Relaxed structures from a DFT study of SiH4 adsorbed on Si-terminated tetragonal MoSi2(112)

They can include metastable forms and reference structures, such as a clean host or a free molecule. Learned potentials proposed many of the starting structures, and made any amorphous part.

A slab (H4Mo24Si61), relaxed in rev-vdW-DF2 with the first 48 atoms held:
89
Lattice="12.8556 0 0 -3.222 9.6417 0 0 0 25" pbc="T T F"
Si 3.178 3.18 6
Si 9.606 3.18 6
Si -0.039 6.394 6
Si 6.389 6.394 6
Si 3.172 9.608 6
Si 9.6 9.608 6
Si 5.609 2.397 6.673
Si 12.036 2.397 6.673
Si 2.392 5.611 6.673
Si 8.82 5.611 6.673
Si -0.825 8.825 6.673
Si 5.603 8.825 6.673
Mo 1.581 1.583 7.321
Mo 8.009 1.583 7.321
Mo 4.793 4.797 7.321
Mo 11.22 4.797 7.321
Mo 1.576 8.011 7.321
Mo 8.004 8.011 7.321
Si 3.982 0.769 7.968
Si 10.41 0.769 7.968
Si 0.765 3.983 7.968
Si 7.193 3.983 7.968
Si 3.977 7.197 7.968
Si 10.404 7.197 7.968
Si 3.196 3.199 8.641
Si 9.624 3.199 8.641
Si -0.02 6.413 8.641
Si 6.407 6.413 8.641
Si 3.191 9.627 8.641
Si 9.619 9.627 8.641
Mo 5.597 2.385 9.289
Mo 12.024 2.385 9.289
Mo 2.38 5.599 9.289
Mo 8.808 5.599 9.289
Mo -0.836 8.813 9.289
Mo 5.591 8.813 9.289
Si 1.57 1.571 9.937
Si 7.997 1.571 9.937
Si 4.781 4.785 9.937
Si 11.209 4.785 9.937
Si 1.564 7.999 9.937
Si 7.992 7.999 9.937
Si 4 0.787 10.609
Si 10.428 0.787 10.609
Si 0.784 4.001 10.609
Si 7.212 4.001 10.609
Si 3.995 7.215 10.609
Si 10.423 7.215 10.609
Mo 3.189 3.19 11.261
Mo 9.616 3.189 11.262
Mo -0.028 6.404 11.263
Mo 6.4 6.403 11.262
Mo 3.184 9.617 11.262
Mo 9.611 9.617 11.263
Si -0.827 8.834 11.844
Si 5.609 2.404 11.85
Si 12.037 2.403 11.851
Si 2.393 5.617 11.852
Si 8.819 5.617 11.851
Si 5.603 8.831 11.851
Si 1.591 1.572 12.735
Si 8.019 1.571 12.732
Si 4.803 4.786 12.729
Si 11.23 4.785 12.729
Si 1.589 7.998 12.726
Si 8.014 8 12.732
Mo 4.025 0.808 13.163
Mo 10.452 0.808 13.167
Mo 0.808 4.022 13.165
Mo 7.235 4.022 13.168
Mo -2.409 7.236 13.167
Mo 4.019 7.235 13.168
Si 3.222 3.152 13.858
Si 9.649 3.152 13.86
Si 0.004 6.36 13.861
Si 6.432 6.366 13.859
Si 3.215 9.58 13.861
Si 9.645 9.579 13.862
Si -0.61 2.307 14.328
Si 5.815 2.307 14.328
Si 2.602 5.516 14.332
Si 9.031 5.52 14.327
Si -0.602 8.723 14.31
Si 5.813 8.734 14.328
H 1.871 2.071 16.497
H 4.048 1.356 17.334
H -1.052 9.448 17.339
Si 2.573 1.233 17.513
H 2.194 1.69 18.881

A slab (H4Mo24Si61), relaxed in rev-vdW-DF2 with the first 48 atoms held:
89
Lattice="12.8556 0 0 -3.222 9.6417 0 0 0 25" pbc="T T F"
Si 3.178 3.18 6
Si 9.606 3.18 6
Si -0.039 6.394 6
Si 6.389 6.394 6
Si 3.172 9.608 6
Si 9.6 9.608 6
Si 5.609 2.397 6.673
Si 12.036 2.397 6.673
Si 2.392 5.611 6.673
Si 8.82 5.611 6.673
Si -0.825 8.825 6.673
Si 5.603 8.825 6.673
Mo 1.581 1.583 7.321
Mo 8.009 1.583 7.321
Mo 4.793 4.797 7.321
Mo 11.22 4.797 7.321
Mo 1.576 8.011 7.321
Mo 8.004 8.011 7.321
Si 3.982 0.769 7.968
Si 10.41 0.769 7.968
Si 0.765 3.983 7.968
Si 7.193 3.983 7.968
Si 3.977 7.197 7.968
Si 10.404 7.197 7.968
Si 3.196 3.199 8.641
Si 9.624 3.199 8.641
Si -0.02 6.413 8.641
Si 6.407 6.413 8.641
Si 3.191 9.627 8.641
Si 9.619 9.627 8.641
Mo 5.597 2.385 9.289
Mo 12.024 2.385 9.289
Mo 2.38 5.599 9.289
Mo 8.808 5.599 9.289
Mo -0.836 8.813 9.289
Mo 5.591 8.813 9.289
Si 1.57 1.571 9.937
Si 7.997 1.571 9.937
Si 4.781 4.785 9.937
Si 11.209 4.785 9.937
Si 1.564 7.999 9.937
Si 7.992 7.999 9.937
Si 4 0.787 10.609
Si 10.428 0.787 10.609
Si 0.784 4.001 10.609
Si 7.212 4.001 10.609
Si 3.995 7.215 10.609
Si 10.423 7.215 10.609
Mo 3.188 3.189 11.262
Mo 9.617 3.19 11.261
Mo -0.028 6.403 11.262
Mo 6.4 6.404 11.263
Mo 3.183 9.617 11.263
Mo 9.611 9.617 11.262
Si 5.601 8.834 11.844
Si 5.609 2.403 11.851
Si 12.037 2.404 11.851
Si 2.391 5.618 11.851
Si 8.82 5.617 11.852
Si -0.824 8.831 11.851
Si 1.591 1.571 12.732
Si 8.019 1.572 12.736
Si 4.802 4.785 12.729
Si 11.231 4.786 12.729
Si 1.586 8 12.732
Si 8.017 7.998 12.726
Mo 4.024 0.808 13.167
Mo 10.453 0.808 13.163
Mo 0.807 4.022 13.168
Mo 7.236 4.023 13.164
Mo -2.409 7.235 13.168
Mo 4.019 7.236 13.167
Si 3.221 3.153 13.86
Si 9.649 3.152 13.858
Si 0.005 6.367 13.859
Si 6.432 6.36 13.861
Si 3.216 9.58 13.862
Si 9.642 9.581 13.861
Si -0.615 2.308 14.328
Si 5.817 2.308 14.328
Si 2.601 5.521 14.327
Si 9.028 5.517 14.332
Si -0.617 8.735 14.329
Si 5.824 8.724 14.31
H 8.322 2.116 16.482
H 5.319 9.479 17.31
H 10.461 1.334 17.356
Si 8.98 1.251 17.505
H 8.585 1.708 18.869

A slab (H4Mo24Si61), relaxed in rev-vdW-DF2 with the first 48 atoms held:
89
Lattice="12.8556 0 0 -3.222 9.6417 0 0 0 25" pbc="T T F"
Si 3.178 3.18 6
Si 9.606 3.18 6
Si -0.039 6.394 6
Si 6.389 6.394 6
Si 3.172 9.608 6
Si 9.6 9.608 6
Si 5.609 2.397 6.673
Si 12.036 2.397 6.673
Si 2.392 5.611 6.673
Si 8.82 5.611 6.673
Si -0.825 8.825 6.673
Si 5.603 8.825 6.673
Mo 1.581 1.583 7.321
Mo 8.009 1.583 7.321
Mo 4.793 4.797 7.321
Mo 11.22 4.797 7.321
Mo 1.576 8.011 7.321
Mo 8.004 8.011 7.321
Si 3.982 0.769 7.968
Si 10.41 0.769 7.968
Si 0.765 3.983 7.968
Si 7.193 3.983 7.968
Si 3.977 7.197 7.968
Si 10.404 7.197 7.968
Si 3.196 3.199 8.641
Si 9.624 3.199 8.641
Si -0.02 6.413 8.641
Si 6.407 6.413 8.641
Si 3.191 9.627 8.641
Si 9.619 9.627 8.641
Mo 5.597 2.385 9.289
Mo 12.024 2.385 9.289
Mo 2.38 5.599 9.289
Mo 8.808 5.599 9.289
Mo -0.836 8.813 9.289
Mo 5.591 8.813 9.289
Si 1.57 1.571 9.937
Si 7.997 1.571 9.937
Si 4.781 4.785 9.937
Si 11.209 4.785 9.937
Si 1.564 7.999 9.937
Si 7.992 7.999 9.937
Si 4 0.787 10.609
Si 10.428 0.787 10.609
Si 0.784 4.001 10.609
Si 7.212 4.001 10.609
Si 3.995 7.215 10.609
Si 10.423 7.215 10.609
Mo 3.189 3.19 11.262
Mo 9.617 3.189 11.262
Mo -0.028 6.403 11.262
Mo 6.399 6.403 11.26
Mo 3.183 9.617 11.262
Mo 9.611 9.617 11.259
Si 8.819 5.619 11.847
Si 5.604 8.831 11.85
Si 5.609 2.403 11.851
Si 12.037 2.403 11.852
Si 2.392 5.618 11.851
Si -0.824 8.831 11.851
Si 1.592 1.573 12.729
Si 8.019 1.571 12.73
Si 4.803 4.786 12.732
Si 11.232 4.785 12.729
Si 1.585 7.999 12.733
Si 8.013 7.998 12.736
Mo 4.024 0.808 13.167
Mo 10.453 0.808 13.166
Mo 0.808 4.022 13.167
Mo 7.237 4.022 13.168
Mo -2.409 7.237 13.166
Mo 4.02 7.237 13.167
Si 9.651 3.148 13.859
Si 3.221 3.154 13.86
Si 0.004 6.368 13.86
Si 6.434 6.367 13.857
Si 3.215 9.582 13.859
Si 9.644 9.581 13.854
Si -0.606 2.303 14.331
Si 5.814 2.309 14.328
Si 2.598 5.523 14.328
Si 9.038 5.512 14.319
Si -0.622 8.739 14.331
Si 5.811 8.735 14.326
H 7.773 7.555 16.678
H 9.399 9.356 16.862
Si 8.868 8.125 17.518
H 9.966 7.126 17.657
H 8.331 8.474 18.863

A slab (H4Mo24Si61), relaxed in rev-vdW-DF2 with the first 48 atoms held:
89
Lattice="12.8556 0 0 -3.222 9.6417 0 0 0 25" pbc="T T F"
Si 3.178 3.18 6
Si 9.606 3.18 6
Si -0.039 6.394 6
Si 6.389 6.394 6
Si 3.172 9.608 6
Si 9.6 9.608 6
Si 5.609 2.397 6.673
Si 12.036 2.397 6.673
Si 2.392 5.611 6.673
Si 8.82 5.611 6.673
Si -0.825 8.825 6.673
Si 5.603 8.825 6.673
Mo 1.581 1.583 7.321
Mo 8.009 1.583 7.321
Mo 4.793 4.797 7.321
Mo 11.22 4.797 7.321
Mo 1.576 8.011 7.321
Mo 8.004 8.011 7.321
Si 3.982 0.769 7.968
Si 10.41 0.769 7.968
Si 0.765 3.983 7.968
Si 7.193 3.983 7.968
Si 3.977 7.197 7.968
Si 10.404 7.197 7.968
Si 3.196 3.199 8.641
Si 9.624 3.199 8.641
Si -0.02 6.413 8.641
Si 6.407 6.413 8.641
Si 3.191 9.627 8.641
Si 9.619 9.627 8.641
Mo 5.597 2.385 9.289
Mo 12.024 2.385 9.289
Mo 2.38 5.599 9.289
Mo 8.808 5.599 9.289
Mo -0.836 8.813 9.289
Mo 5.591 8.813 9.289
Si 1.57 1.571 9.937
Si 7.997 1.571 9.937
Si 4.781 4.785 9.937
Si 11.209 4.785 9.937
Si 1.564 7.999 9.937
Si 7.992 7.999 9.937
Si 4 0.787 10.609
Si 10.428 0.787 10.609
Si 0.784 4.001 10.609
Si 7.212 4.001 10.609
Si 3.995 7.215 10.609
Si 10.423 7.215 10.609
Mo 3.189 3.189 11.262
Mo 9.616 3.189 11.26
Mo -0.028 6.403 11.259
Mo 6.4 6.404 11.262
Mo 3.184 9.617 11.262
Mo 9.611 9.617 11.262
Si 12.035 2.405 11.847
Si 8.821 5.617 11.849
Si 5.609 2.404 11.851
Si 2.393 5.617 11.851
Si -0.824 8.831 11.852
Si 5.604 8.831 11.851
Si 1.593 1.571 12.729
Si 8.02 1.573 12.732
Si 4.802 4.785 12.733
Si 11.229 4.784 12.736
Si 1.587 8 12.729
Si 8.013 7.999 12.73
Mo 4.024 0.808 13.167
Mo 10.453 0.809 13.168
Mo 0.808 4.023 13.166
Mo 7.236 4.023 13.167
Mo -2.408 7.236 13.166
Mo 4.019 7.236 13.167
Si 3.22 3.154 13.86
Si 9.651 3.154 13.857
Si 0.005 6.368 13.854
Si 6.432 6.367 13.859
Si 3.216 9.582 13.86
Si 9.645 9.576 13.859
Si -0.601 2.298 14.319
Si 5.814 2.309 14.328
Si 2.594 5.525 14.331
Si 9.027 5.521 14.326
Si -0.612 8.731 14.331
Si 5.809 8.736 14.328
H 10.995 4.401 16.654
H -0.206 6.173 16.876
Si -0.767 4.944 17.513
H 0.312 3.926 17.656
H -1.316 5.291 18.855

A slab (H4Mo24Si61), relaxed in rev-vdW-DF2 with the first 48 atoms held:
89
Lattice="12.8556 0 0 -3.222 9.6417 0 0 0 25" pbc="T T F"
Si 3.178 3.18 6
Si 9.606 3.18 6
Si -0.039 6.394 6
Si 6.389 6.394 6
Si 3.172 9.608 6
Si 9.6 9.608 6
Si 5.609 2.397 6.673
Si 12.036 2.397 6.673
Si 2.392 5.611 6.673
Si 8.82 5.611 6.673
Si -0.825 8.825 6.673
Si 5.603 8.825 6.673
Mo 1.581 1.583 7.321
Mo 8.009 1.583 7.321
Mo 4.793 4.797 7.321
Mo 11.22 4.797 7.321
Mo 1.576 8.011 7.321
Mo 8.004 8.011 7.321
Si 3.982 0.769 7.968
Si 10.41 0.769 7.968
Si 0.765 3.983 7.968
Si 7.193 3.983 7.968
Si 3.977 7.197 7.968
Si 10.404 7.197 7.968
Si 3.196 3.199 8.641
Si 9.624 3.199 8.641
Si -0.02 6.413 8.641
Si 6.407 6.413 8.641
Si 3.191 9.627 8.641
Si 9.619 9.627 8.641
Mo 5.597 2.385 9.289
Mo 12.024 2.385 9.289
Mo 2.38 5.599 9.289
Mo 8.808 5.599 9.289
Mo -0.836 8.813 9.289
Mo 5.591 8.813 9.289
Si 1.57 1.571 9.937
Si 7.997 1.571 9.937
Si 4.781 4.785 9.937
Si 11.209 4.785 9.937
Si 1.564 7.999 9.937
Si 7.992 7.999 9.937
Si 4 0.787 10.609
Si 10.428 0.787 10.609
Si 0.784 4.001 10.609
Si 7.212 4.001 10.609
Si 3.995 7.215 10.609
Si 10.423 7.215 10.609
Mo 3.189 3.19 11.261
Mo 9.616 3.189 11.262
Mo -0.028 6.404 11.263
Mo 6.4 6.403 11.262
Mo 3.183 9.617 11.262
Mo 9.611 9.617 11.263
Si -0.827 8.834 11.845
Si 5.609 2.404 11.851
Si 12.037 2.403 11.851
Si 2.393 5.617 11.852
Si 8.819 5.617 11.851
Si 5.603 8.831 11.851
Si 1.591 1.572 12.736
Si 8.018 1.571 12.732
Si 4.803 4.787 12.728
Si 11.23 4.785 12.729
Si 1.588 7.998 12.727
Si 8.014 8 12.732
Mo 4.025 0.808 13.163
Mo 10.452 0.808 13.167
Mo 0.808 4.022 13.165
Mo 7.235 4.022 13.168
Mo -2.409 7.236 13.167
Mo 4.019 7.235 13.168
Si 3.222 3.152 13.858
Si 9.649 3.153 13.86
Si 0.005 6.361 13.861
Si 6.432 6.367 13.859
Si 3.214 9.581 13.861
Si 9.644 9.58 13.862
Si -0.612 2.309 14.329
Si 5.812 2.309 14.329
Si 2.601 5.517 14.332
Si 9.028 5.522 14.327
Si -0.604 8.724 14.311
Si 5.81 8.736 14.329
H 1.959 2.188 16.492
H -1.252 9.527 17.28
H 4.011 1.211 17.376
Si 2.527 1.252 17.507
H 2.155 1.717 18.874
